Relaxed structures from a DFT study of Ta on Zr's site next to interstitial H in ZrO2 (P21/c)

They can include metastable forms, forms that only their symmetry keeps from distorting, and reference structures, such as a clean host or a free molecule. Many lattices were held, and may come from another functional. Learned potentials proposed many of the starting structures, and made any amorphous part.

A supercell with the defect (1 H, 48 O, 1 Ta and 23 Zr atoms), relaxed in r2SCAN:
73
Lattice="-6.0151 5.2249 5.2704 -6.0151 -5.2249 5.2704 3.43 0 10.5114" pbc="T T T"
O -3.497 0.894 3.456
Zr -1.769 -0.225 3.747
Zr -4.684 -2.831 4.16
Zr -4.693 2.405 4.153
O -2.952 -1.742 4.459
O -1.121 1.267 5.15
O -5.771 -1.269 5.389
O -0.604 -1.282 5.367
O -5.763 3.963 5.387
O -3.938 -3.482 6.092
O -3.948 1.76 6.103
Zr -2.198 -2.405 6.372
Zr -2.221 2.847 6.404
Zr -5.11 0.208 6.788
Zr 0.028 0.213 6.798
O -3.375 -0.869 7.064
O -6.64 -3.891 7.798
O -6.693 1.339 7.785
O -1.536 1.345 7.776
O -6.22 -1.356 8.026
O -1.08 -1.351 8.011
O -6.194 3.881 8.02
O -4.405 0.785 8.721
O -9.513 0.882 8.712
O 0.812 0.896 8.683
O -4.302 -4.386 8.76
Zr -7.79 -0.228 9.01
Zr -2.636 -0.224 9.004
Zr 2.514 -0.227 8.987
Zr -5.542 2.36 9.395
Zr -5.557 -2.83 9.451
O -3.676 3.283 9.48
O -3.808 -1.773 9.702
O -8.989 -1.712 9.761
O -7.129 1.255 10.42
O -1.946 1.261 10.397
O -1.492 -1.269 10.646
O -6.639 -1.287 10.667
O -4.785 1.736 11.293
O 0.387 1.726 11.321
O -4.803 -3.489 11.354
Zr -3.063 -2.39 11.624
Zr -3.082 2.9 11.564
Zr -0.828 0.238 12.041
Zr -11.12 0.21 12.063
Zr -5.989 0.228 12.061
O -4.254 -0.881 12.335
O 0.903 -0.876 12.362
O -9.382 -0.833 12.417
O -4.385 4.2 12.47
O -2.399 -3.883 13
O -2.395 1.385 13.001
O -7.588 1.312 13.063
O -1.934 3.91 13.239
O -7.106 -1.306 13.328
O -1.919 -1.334 13.271
O -5.193 0.914 13.932
Zr -3.486 -0.209 14.245
Ta -8.701 -0.229 14.361
Zr -6.404 -2.826 14.679
Zr -6.385 2.403 14.668
O -4.663 -1.72 14.973
O -4.687 3.528 15.042
O -7.905 1.277 15.607
O -2.824 1.276 15.65
O -2.823 -3.954 15.658
O -7.425 -1.279 15.867
H -9.425 -0.193 15.952
O -5.634 1.73 16.599
Zr -3.912 -2.396 16.883
Zr -3.923 2.845 16.9
Zr -6.828 0.222 17.299
O -5.116 -0.895 17.617

A supercell with the defect (1 H, 48 O, 1 Ta and 23 Zr atoms), relaxed in HSE06:
73
Lattice="-6.0151 5.2249 5.2704 -6.0151 -5.2249 5.2704 3.43 0 10.5114" pbc="T T T"
O -3.481 0.913 3.434
Zr -1.77 -0.227 3.746
Zr -4.679 -2.834 4.162
Zr -4.688 2.402 4.154
O -2.963 -1.723 4.479
O -1.108 1.267 5.142
O -5.782 -1.272 5.399
O -0.617 -1.282 5.376
O -5.776 3.961 5.395
O -3.924 -3.504 6.071
O -3.933 1.738 6.08
Zr -2.198 -2.401 6.371
Zr -2.225 2.85 6.403
Zr -5.104 0.209 6.789
Zr 0.032 0.219 6.799
O -3.386 -0.892 7.088
O -6.626 -3.891 7.79
O -6.679 1.337 7.775
O -1.526 1.346 7.769
O -6.234 -1.355 8.036
O -1.085 -1.346 8.019
O -6.208 3.88 8.028
O -4.292 -4.372 8.746
O -4.389 0.807 8.699
O -9.503 0.901 8.689
O 0.821 0.912 8.664
Zr -7.797 -0.23 9.007
Zr -2.637 -0.228 9.004
Zr 2.509 -0.227 8.984
Zr -5.543 2.354 9.396
Zr -5.554 -2.83 9.455
O -3.696 3.3 9.512
O -3.82 -1.753 9.724
O -9.002 -1.691 9.782
O -7.118 1.254 10.41
O -1.933 1.258 10.389
O -6.652 -1.288 10.676
O -1.505 -1.273 10.654
O -4.8 -3.494 11.34
O -4.78 1.721 11.282
O 0.399 1.707 11.301
Zr -3.07 -2.385 11.625
Zr -3.087 2.894 11.567
Zr -0.822 0.238 12.043
Zr -11.115 0.211 12.064
Zr -5.986 0.229 12.065
O -9.397 -0.856 12.437
O -4.264 -0.896 12.357
O 0.893 -0.896 12.379
O -4.379 4.205 12.466
O -2.387 -3.881 12.992
O -2.381 1.381 12.994
O -7.569 1.318 13.051
O -1.945 3.911 13.249
O -7.117 -1.307 13.337
O -1.931 -1.333 13.281
O -5.183 0.927 13.916
Zr -3.49 -0.213 14.246
Ta -8.71 -0.231 14.364
Zr -6.403 -2.827 14.682
Zr -6.381 2.398 14.668
O -4.674 -1.705 14.993
O -4.696 3.543 15.051
O -2.811 -3.953 15.649
O -7.893 1.272 15.598
O -2.81 1.275 15.641
O -7.443 -1.287 15.877
H -9.429 -0.167 15.944
O -5.621 1.71 16.576
Zr -3.916 -2.394 16.882
Zr -3.927 2.844 16.896
Zr -6.828 0.222 17.299
O -5.13 -0.915 17.636

A supercell with the defect (1 H, 48 O, 1 Ta and 23 Zr atoms), relaxed in PBEsol:
73
Lattice="-6.0151 5.2249 5.2704 -6.0151 -5.2249 5.2704 3.43 0 10.5114" pbc="T T T"
O -3.489 0.904 3.446
Zr -1.77 -0.231 3.745
Zr -4.688 -2.839 4.16
Zr -4.701 2.397 4.15
O -2.96 -1.736 4.466
O -1.118 1.267 5.148
O -5.772 -1.268 5.39
O -0.612 -1.281 5.367
O -5.767 3.964 5.389
O -3.932 -3.49 6.088
O -3.941 1.751 6.089
Zr -2.199 -2.397 6.371
Zr -2.219 2.852 6.398
Zr -5.112 0.216 6.788
Zr 0.022 0.22 6.798
O -3.382 -0.876 7.073
O -6.63 -3.891 7.798
O -6.692 1.339 7.783
O -1.534 1.347 7.774
O -6.223 -1.358 8.028
O -1.085 -1.352 8.013
O -6.199 3.88 8.021
O -4.397 0.796 8.712
O -9.507 0.89 8.703
O 0.82 0.903 8.673
O -4.294 -4.393 8.77
Zr -7.791 -0.238 9.007
Zr -2.635 -0.229 9.005
Zr 2.514 -0.231 8.986
Zr -5.552 2.351 9.395
Zr -5.556 -2.839 9.453
O -3.69 3.293 9.489
O -3.815 -1.766 9.71
O -8.999 -1.704 9.767
O -7.13 1.252 10.417
O -1.943 1.263 10.393
O -1.497 -1.266 10.647
O -6.641 -1.288 10.667
O -4.791 -3.503 11.345
O -4.784 1.736 11.286
O 0.398 1.717 11.311
Zr -3.062 -2.38 11.625
Zr -3.086 2.93 11.551
Zr -0.836 0.251 12.04
Zr -11.119 0.213 12.067
Zr -5.99 0.239 12.057
O -4.262 -0.885 12.34
O 0.894 -0.881 12.369
O -9.386 -0.842 12.426
O -4.402 4.197 12.477
O -2.397 -3.878 13.002
O -2.391 1.393 12.999
O -7.585 1.312 13.061
O -1.941 3.918 13.236
O -7.109 -1.306 13.326
O -1.923 -1.332 13.272
O -5.191 0.918 13.925
Zr -3.486 -0.214 14.244
Ta -8.688 -0.241 14.362
Zr -6.402 -2.834 14.678
Zr -6.386 2.397 14.667
O -4.66 -1.72 14.977
O -4.693 3.533 15.047
O -7.908 1.277 15.609
O -2.823 1.275 15.648
O -2.819 -3.956 15.659
O -7.401 -1.285 15.859
H -9.384 -0.225 16.007
O -5.631 1.726 16.59
Zr -3.908 -2.389 16.882
Zr -3.925 2.853 16.9
Zr -6.833 0.228 17.299
O -5.123 -0.902 17.622

A supercell with the defect (1 H, 48 O, 1 Ta and 23 Zr atoms), relaxed in RPBE:
73
Lattice="-6.0151 5.2249 5.2704 -6.0151 -5.2249 5.2704 3.43 0 10.5114" pbc="T T T"
O -3.516 0.868 3.486
Zr -1.769 -0.226 3.748
Zr -4.688 -2.833 4.16
Zr -4.701 2.403 4.15
O -2.935 -1.77 4.433
O -1.133 1.266 5.156
O -5.757 -1.262 5.381
O -0.592 -1.279 5.362
O -5.751 3.968 5.38
O -3.958 -3.45 6.123
O -3.967 1.788 6.128
Zr -2.198 -2.402 6.374
Zr -2.22 2.848 6.4
Zr -5.113 0.213 6.788
Zr 0.021 0.214 6.801
O -3.356 -0.835 7.034
O -6.652 -3.888 7.805
O -6.708 1.343 7.792
O -1.546 1.347 7.781
O -6.207 -1.361 8.018
O -1.075 -1.356 8.01
O -6.182 3.881 8.015
O -4.425 0.759 8.747
O -9.531 0.855 8.744
O 0.801 0.876 8.708
O -4.318 -4.414 8.785
Zr -7.786 -0.233 9.01
Zr -2.636 -0.224 9.006
Zr 2.517 -0.232 8.989
Zr -5.549 2.357 9.394
O -3.661 3.262 9.442
Zr -5.559 -2.834 9.451
O -3.792 -1.8 9.675
O -8.973 -1.74 9.731
O -7.142 1.253 10.427
O -1.956 1.262 10.4
O -1.483 -1.263 10.641
O -6.624 -1.284 10.659
O -4.792 1.756 11.304
O 0.376 1.751 11.346
O -4.807 -3.483 11.373
Zr -3.082 2.924 11.547
Zr -3.059 -2.388 11.622
Zr -0.835 0.246 12.042
Zr -11.124 0.215 12.063
Zr -5.987 0.234 12.058
O -4.24 -0.859 12.306
O 0.916 -0.848 12.341
O -9.364 -0.805 12.381
O -4.396 4.199 12.473
O -2.414 -3.88 13.009
O -2.407 1.394 13.004
O -7.599 1.313 13.071
O -1.925 3.911 13.229
O -7.091 -1.31 13.314
O -1.906 -1.338 13.264
O -5.205 0.897 13.953
Zr -3.479 -0.209 14.242
Ta -8.691 -0.237 14.358
Zr -6.402 -2.83 14.676
Zr -6.389 2.401 14.672
O -4.643 -1.743 14.945
O -4.678 3.509 15.03
O -7.92 1.277 15.618
O -2.834 -3.956 15.666
O -2.84 1.275 15.656
O -7.393 -1.274 15.856
H -9.405 -0.246 15.982
O -5.654 1.758 16.63
Zr -3.907 -2.391 16.881
Zr -3.923 2.851 16.903
Zr -6.83 0.226 17.303
O -5.098 -0.868 17.592
